Relaxed structures: Fm-3m AcH2(111) on Pnma BaCu2S2(101)

4 cells of AcH2(111) on 1 of BaCu2S2(101), with [10-1] along [010]; the film is strained by −4.1% and −4.4% in the plane and +2.2% along its normal. The learned potential PET-MAD placed the film on the substrate, for up to three pairs of terminations. DFT then relaxed up to 6 Å on each side of the interface, with the rest of the substrate held and the rest of the film rigid, and the same atoms of each slab alone.

The interface (16 Ac, 16 Ba, 32 Cu, 32 H and 32 S atoms), relaxed in r2SCAN+rVV10:
128
Lattice="4.003 0 0 0 13.818 0 0 0 53.76" pbc="T T F"
S 1.01 13.591 6.928
S 3.001 6.069 7.266
Cu 3.011 0.645 7.482
Ba 0.999 3.64 7.648
Cu 2.996 8.12 8.227
Cu 0.996 6.596 8.409
Ba 3.001 11.534 8.648
S 1.002 9.062 9.049
Cu 1.006 0.478 9.136
S 3.002 1.936 9.461
S 0.999 5.166 10.307
Cu 2.999 4.002 10.472
S 1.001 12.665 10.785
Ba 2.999 7.3 11.214
Cu 1 10.149 11.153
Ba 1.001 1.681 12.033
Cu 3.002 12.631 11.989
S 3.002 10.148 12.399
Cu 1.001 5.041 12.755
S 3.002 3.864 12.955
S 1.001 7.194 13.747
S 3.002 0.048 14.013
Cu 3.002 8.529 14.166
Ba 1.001 11.317 14.46
Cu 3.002 2.296 14.768
Cu 1.001 0.618 15.291
Ba 3.002 5.415 15.599
Cu 1.001 8.203 15.893
S 1.001 2.866 16.046
S 3.002 9.539 16.312
S 1.001 12.869 17.104
Cu 3.002 11.691 17.304
S 1.001 6.584 17.66
Ba 3.002 1.233 18.026
Cu 1.001 4.101 18.07
Cu 3.002 6.521 18.852
Ba 1.001 9.389 18.895
S 3.002 4.038 19.262
Cu 1.001 12.749 19.617
S 3.002 11.572 19.818
S 1.001 1.084 20.61
S 3.002 7.756 20.876
Cu 3.002 2.419 21.028
Ba 1.001 5.207 21.323
Cu 3.002 10.004 21.631
Cu 1.001 8.326 22.154
Ba 3.002 13.123 22.461
Cu 1.001 2.093 22.756
S 1.001 10.574 22.908
S 3.002 3.429 23.174
S 1.001 6.759 23.966
Cu 3.002 5.581 24.167
S 1.001 0.474 24.522
Ba 3.002 8.941 24.889
Cu 1.001 11.809 24.932
Cu 3.002 0.411 25.715
Ba 1.001 3.279 25.758
S 3.002 11.746 26.124
Cu 1.001 6.639 26.48
S 3.002 5.462 26.68
S 1.001 8.792 27.473
S 3.002 1.646 27.738
Cu 3.002 10.127 27.891
Ba 1.001 12.915 28.186
Cu 3.003 3.85 28.571
Cu 1.002 2.232 29.111
Ba 2.999 6.973 29.265
Cu 0.998 9.772 29.566
S 1.003 4.471 29.888
S 2.999 11.148 30.009
S 1.001 0.638 30.86
Cu 3.002 13.332 31.13
S 0.99 8.199 31.318
Ba 3.007 2.8 31.965
Cu 1.013 5.646 32.015
Cu 2.986 7.723 32.294
Ba 0.994 10.951 32.445
S 3.016 5.707 33.264
Cu 1.011 0.753 33.511
S 3.003 13.052 33.591
H 3.031 10.345 34.728
H 3.016 3.386 34.984
H 1.019 6.985 35.172
Ac 1.015 4.636 35.491
Ac 3.022 8.084 35.766
Ac 3.017 1.184 35.896
Ac 1.025 11.605 35.869
H 3.018 5.723 36.627
H 1.016 2.466 36.708
H 1.02 9.315 36.676
H 3.025 12.608 36.761
H 1.019 0.002 37.112
H 1.018 4.661 38.124
H 3.019 8.124 38.239
H 1.02 11.575 38.289
H 3.02 1.256 38.374
Ac 1.018 2.41 39.25
Ac 3.02 5.8 39.171
Ac 1.019 9.286 39.202
Ac 3.021 12.73 39.258
H 1.018 0.066 40.148
H 3.019 3.52 40.148
H 1.018 6.975 40.148
H 3.019 10.429 40.148
H 1.023 2.376 41.767
H 3.024 5.831 41.767
H 1.023 9.285 41.767
H 3.024 12.74 41.767
Ac 1.024 0.07 42.677
Ac 3.026 3.524 42.677
Ac 1.024 6.979 42.677
Ac 3.026 10.433 42.677
H 3.023 1.218 43.605
H 1.022 4.672 43.605
H 3.023 8.127 43.605
H 1.022 11.581 43.605
H 1.021 0.074 45.182
H 3.023 3.529 45.182
H 1.021 6.983 45.182
H 3.023 10.438 45.182
Ac 3.026 1.224 46.055
Ac 1.024 4.678 46.055
Ac 3.026 8.133 46.055
Ac 1.024 11.587 46.055
H 1.022 2.372 46.924
H 3.024 5.827 46.924
H 1.022 9.281 46.924
H 3.024 12.736 46.924

The strained slab of Fm-3m AcH2(111) alone (16 Ac and 32 H atoms), relaxed in r2SCAN+rVV10:
48
Lattice="4.003 0 0 0 13.818 0 0 0 25.6" pbc="T T F"
H 1.016 0.055 6.62
H 3.018 3.509 6.62
H 1.016 6.964 6.62
H 3.018 10.418 6.62
Ac 3.018 1.205 7.66
Ac 1.016 4.659 7.66
Ac 3.018 8.114 7.66
Ac 1.017 11.569 7.66
H 1.016 2.356 8.535
H 3.018 5.81 8.535
H 1.016 9.265 8.535
H 3.018 12.719 8.535
H 3.019 1.198 10.098
H 1.017 4.652 10.098
H 3.019 8.107 10.098
H 1.017 11.561 10.098
Ac 1.018 2.35 11.061
Ac 3.019 5.804 11.061
Ac 1.018 9.259 11.061
Ac 3.019 12.713 11.061
H 1.017 0.041 11.996
H 3.018 3.495 11.996
H 1.017 6.95 11.996
H 3.018 10.404 11.996
H 1.022 2.351 13.615
H 3.024 5.805 13.615
H 1.022 9.26 13.615
H 3.024 12.714 13.615
Ac 1.024 0.045 14.526
Ac 3.025 3.499 14.526
Ac 1.024 6.954 14.526
Ac 3.025 10.408 14.526
H 3.022 1.192 15.453
H 1.021 4.647 15.453
H 3.022 8.101 15.453
H 1.021 11.556 15.453
H 1.021 0.049 17.031
H 3.022 3.503 17.031
H 1.021 6.958 17.031
H 3.022 10.412 17.031
Ac 3.025 1.198 17.903
Ac 1.024 4.653 17.903
Ac 3.025 8.107 17.903
Ac 1.024 11.562 17.903
H 1.022 2.347 18.773
H 3.023 5.801 18.773
H 1.022 9.256 18.773
H 3.023 12.71 18.773

The interface (16 Ac, 16 Ba, 32 Cu, 32 H and 32 S atoms), relaxed in r2SCAN+rVV10:
128
Lattice="4.003 0 0 0 13.818 0 0 0 53.76" pbc="T T F"
S 0.993 11.315 6.765
S 1.007 5.126 7.233
Cu 2.992 10.472 7.39
Ba 2.998 13.487 7.774
Cu 0.998 3.072 8.058
Cu 3.007 5.098 8.309
Ba 0.999 7.767 8.592
S 2.999 2.381 8.957
Cu 0.998 11.154 9.244
S 3.003 9.895 9.606
S 1.002 13.27 10.302
S 3.005 6.178 10.548
Cu 3.003 0.844 10.729
Ba 0.999 3.646 11.047
Cu 2.997 8.368 11.415
Cu 0.998 6.708 11.859
Ba 3.002 11.525 12.166
Cu 1.001 0.495 12.46
S 1.001 8.976 12.613
S 3.002 1.831 12.879
S 1.001 5.161 13.671
Cu 3.002 3.983 13.871
S 1.001 12.694 14.227
Ba 3.002 7.343 14.593
Cu 1.001 10.211 14.637
Cu 3.002 12.631 15.419
Ba 1.001 1.681 15.462
S 3.002 10.148 15.829
Cu 1.001 5.041 16.184
S 3.002 3.864 16.385
S 1.001 7.194 17.177
S 3.002 0.048 17.443
Cu 3.002 8.529 17.595
Ba 1.001 11.317 17.89
Cu 3.002 2.296 18.198
Cu 1.001 0.618 18.721
Ba 3.002 5.415 19.028
Cu 1.001 8.203 19.323
S 1.001 2.866 19.476
S 3.002 9.539 19.741
S 1.001 12.869 20.534
Cu 3.002 11.691 20.734
S 1.001 6.584 21.09
Ba 3.002 1.233 21.456
Cu 1.001 4.101 21.499
Cu 3.002 6.521 22.282
Ba 1.001 9.389 22.325
S 3.002 4.038 22.692
Cu 1.001 12.749 23.047
S 3.002 11.572 23.247
S 1.001 1.084 24.04
S 3.002 7.756 24.306
Cu 3.002 2.419 24.458
Ba 1.001 5.207 24.753
Cu 3.002 10.004 25.06
Cu 1.001 8.326 25.583
Ba 3.002 13.123 25.891
Cu 1.001 2.093 26.186
S 1.001 10.574 26.338
S 3.002 3.429 26.604
S 1.001 6.759 27.396
Cu 3.002 5.581 27.597
S 1.001 0.474 27.952
Ba 3.003 8.937 28.24
Cu 1.002 11.812 28.322
Cu 3.003 0.473 29.18
Ba 1.004 3.259 29.262
S 3.003 11.794 29.476
Cu 1.005 6.632 29.846
S 3.006 5.433 30.12
S 1.003 8.763 30.812
Cu 3.003 10.094 31.096
S 3.005 1.666 31.354
Ba 1.002 12.98 31.566
Cu 3.014 3.915 32.072
Ba 3.009 7.131 32.6
Cu 1.016 2.298 32.861
Cu 1.008 9.894 33.123
S 3.007 11.104 33.098
S 1.011 4.656 33.231
H 1.006 8.836 34.355
H 1.018 2.008 34.5
H 3.017 5.943 35.088
H 3.027 12.673 35.409
Ac 3.022 3.456 35.546
Ac 3.021 10.317 35.937
Ac 1.025 13.797 36.008
Ac 1.016 6.862 36.055
H 3.026 1.263 36.739
H 1.02 4.509 36.705
H 1.02 11.473 36.847
H 3.018 8.021 36.868
H 3.025 3.447 38.214
H 1.023 0.011 38.417
H 1.022 6.881 38.466
H 3.024 10.362 38.453
Ac 3.025 1.178 39.321
Ac 1.023 4.558 39.29
Ac 3.024 8.057 39.378
Ac 1.023 11.508 39.363
H 1.022 2.288 40.275
H 3.023 5.743 40.275
H 1.022 9.197 40.275
H 3.023 12.652 40.275
H 3.029 1.144 41.894
H 1.027 4.598 41.894
H 3.029 8.053 41.894
H 1.027 11.507 41.894
Ac 1.029 2.292 42.805
Ac 3.03 5.747 42.805
Ac 1.029 9.201 42.805
Ac 3.03 12.656 42.805
H 3.027 3.44 43.732
H 1.026 6.895 43.732
H 3.027 10.349 43.732
H 1.026 13.804 43.732
H 1.026 2.297 45.31
H 3.027 5.751 45.31
H 1.026 9.206 45.31
H 3.027 12.66 45.31
Ac 3.03 3.446 46.182
Ac 1.029 6.9 46.182
Ac 3.03 10.355 46.182
Ac 1.029 13.809 46.182
H 3.028 1.14 47.052
H 1.027 4.595 47.052
H 3.028 8.049 47.052
H 1.027 11.504 47.052

The interface (16 Ac, 16 Ba, 32 Cu, 32 H and 32 S atoms), relaxed in r2SCAN+rVV10:
128
Lattice="4.003 0 0 0 13.818 0 0 0 56" pbc="T T F"
S 1.002 4.629 7.477
Cu 3 5.043 8.22
Ba 0.996 7.676 8.336
S 3 9.978 9.04
Cu 0.999 11.104 9.186
S 1.002 13.327 9.889
S 3.004 6.244 10.324
Cu 3.002 0.431 10.445
Ba 1.001 3.598 10.514
Cu 2.993 8.517 10.936
Cu 0.999 6.721 11.518
Ba 3 11.479 11.832
Cu 0.998 0.459 12.097
S 0.999 8.999 12.241
S 3.004 1.889 12.349
S 1.001 5.161 13.262
Cu 3.002 3.983 13.463
S 1.001 12.694 13.818
Ba 3.002 7.343 14.184
Cu 1.001 10.211 14.228
Cu 3.002 12.631 15.01
Ba 1.001 1.681 15.053
S 3.002 10.148 15.42
Cu 1.001 5.041 15.775
S 3.002 3.864 15.976
S 1.001 7.194 16.768
S 3.002 0.048 17.034
Cu 3.002 8.529 17.186
Ba 1.001 11.317 17.481
Cu 3.002 2.296 17.789
Cu 1.001 0.618 18.312
Ba 3.002 5.415 18.619
Cu 1.001 8.203 18.914
S 1.001 2.866 19.067
S 3.002 9.539 19.333
S 1.001 12.869 20.125
Cu 3.002 11.691 20.325
S 1.001 6.584 20.681
Ba 3.002 1.233 21.047
Cu 1.001 4.101 21.09
Cu 3.002 6.521 21.873
Ba 1.001 9.389 21.916
S 3.002 4.038 22.283
Cu 1.001 12.749 22.638
S 3.002 11.572 22.839
S 1.001 1.084 23.631
S 3.002 7.756 23.897
Cu 3.002 2.419 24.049
Ba 1.001 5.207 24.344
Cu 3.002 10.004 24.651
Cu 1.001 8.326 25.175
Ba 3.002 13.123 25.482
Cu 1.001 2.093 25.777
S 1.001 10.574 25.929
S 3.002 3.429 26.195
S 1.001 6.759 26.987
Cu 3.002 5.581 27.188
S 1.001 0.474 27.543
Ba 3.002 8.941 27.91
Cu 1.001 11.809 27.953
Cu 3.002 0.411 28.736
Ba 1.001 3.279 28.779
S 3.002 11.746 29.145
Cu 1.001 6.639 29.501
S 3.002 5.498 29.659
S 1.001 8.713 30.552
S 3.003 1.515 30.788
Cu 3.003 10.112 30.888
Ba 1.002 12.818 31.321
Cu 3.003 4.023 31.405
Cu 1.001 2.343 31.601
Ba 3.003 7.022 32.472
S 1.001 4.365 32.648
Cu 1.002 9.904 32.629
S 3.003 10.645 33.263
Ba 3.002 2.325 34.15
S 1.001 13.765 34.229
Cu 3.003 12.744 34.263
Cu 1.002 4.57 35.173
S 3.003 5.857 35.301
H 3.003 1.565 36.616
H 1.002 11.78 36.58
H 3.003 8.45 36.673
Ac 1.002 7.182 37.25
Ac 1.002 0.302 37.298
Ac 3.003 10.714 37.354
Ac 3.003 3.84 37.586
H 1.002 9.469 38.255
H 3.003 13.032 38.282
H 1.002 2.546 38.37
H 3.004 6.269 38.363
H 1.002 5.047 38.767
H 1.001 7.29 39.816
H 3.003 10.685 39.826
H 1.001 0.334 39.87
H 3.003 3.764 40.033
Ac 3.003 6.115 40.831
Ac 1.002 9.544 40.825
Ac 3.003 13.001 40.807
Ac 1.002 2.606 40.892
H 3.002 1.488 41.772
H 1.001 4.942 41.772
H 3.002 8.397 41.772
H 1.001 11.851 41.772
H 1.006 2.632 43.391
H 3.007 6.087 43.391
H 1.006 9.541 43.391
H 3.007 12.996 43.391
Ac 3.009 1.484 44.301
Ac 1.007 4.938 44.301
Ac 3.009 8.393 44.301
Ac 1.007 11.847 44.301
H 1.005 0.336 45.229
H 3.006 3.79 45.229
H 1.005 7.245 45.229
H 3.006 10.699 45.229
H 3.006 1.479 46.807
H 1.004 4.934 46.807
H 3.006 8.389 46.807
H 1.004 11.843 46.807
Ac 1.007 0.33 47.679
Ac 3.009 3.785 47.679
Ac 1.007 7.239 47.679
Ac 3.009 10.694 47.679
H 1.005 2.636 48.549
H 3.007 6.09 48.549
H 1.005 9.545 48.549
H 3.007 12.999 48.549
